Relaxed point defects in Ga2SiTe (I-42d)

Each is one defect in a periodic cell, named by the atoms that it adds and removes. Nearby atoms may have rearranged, and its site needn't be the most stable one. Unless it was free, the lattice is the bulk crystal's, which may come from another functional.

One interstitial As atom (AsGa32Si16Te16, net moment 1 μB), relaxed in r2SCAN+rVV10 with the lattice free:
65
Lattice="11.7472 0.0129 0.0159 0.0159 0.0033 11.7881 -11.7441 -11.9687 11.769" pbc="T T T"
Ga -1.117 -1.269 1.351
Si 5.902 -2.949 2.986
Si 0.019 -2.613 2.965
As -2.076 -3.253 3.842
Ga 4.412 -4.155 4.424
Ga 1.548 -1.668 4.508
Ga 7.27 -1.66 4.502
Te -5.839 -5.951 5.873
Si 2.979 -2.952 5.928
Si 8.831 -2.753 5.975
Ga -4.022 -4.463 7.304
Ga -1.788 -7.505 7.407
Ga 4.133 -7.426 7.37
Ga 1.794 -4.416 7.402
Ga 4.156 -1.463 7.403
Ga 10.072 -1.388 7.455
Te -5.867 -8.932 8.847
Si -2.922 -5.952 8.832
Si 2.966 -5.927 8.846
Te 5.95 -2.947 8.84
Te 0.039 -8.89 8.854
Te 0.035 -2.953 8.881
Ga -4.419 -7.123 10.305
Ga -1.46 -4.758 10.323
Ga 4.407 -4.694 10.325
Ga 1.553 -1.188 10.35
Ga 1.506 -7.088 10.356
Ga 7.386 -1.175 10.365
Si 0.064 -11.81 11.671
Te -2.971 -9.026 11.665
Si -5.874 -11.96 11.794
Te 2.977 -8.91 11.791
Si -0.029 -5.963 11.828
Si 5.876 -5.888 11.799
Te -2.864 -2.949 11.824
Te 2.892 -2.996 11.867
Ga -1.173 -7.636 13.116
Ga -4.716 -10.442 13.248
Ga 1.22 -10.423 13.249
Ga 4.721 -1.518 13.249
Ga -7.035 -7.404 13.258
Ga 7.081 -4.43 13.288
Ga 0.942 -4.541 13.52
Te -3.175 -6.449 14.476
Te -8.781 -11.953 14.708
Te -2.946 -11.886 14.715
Si -5.941 -8.976 14.708
Si 0.038 -8.958 14.726
Te 2.924 -5.951 14.794
Ga -0.969 -5.339 15.497
Ga -7.387 -10.161 16.171
Ga -1.469 -10.132 16.181
Ga 1.523 -7.812 16.24
Ga -4.505 -7.916 16.284
Te -5.923 -11.854 17.694
Te 0.032 -11.869 17.713
Si -8.761 -8.968 17.7
Si -2.927 -8.994 17.713
Te 0.094 -6.094 17.797
Ga -4.104 -10.463 19.187
Ga -9.937 -10.435 19.181
Si -8.765 -11.946 20.631
Si -2.917 -11.935 20.651
Ga -1.426 -10.687 22.009
Ga -7.303 -10.742 22.101
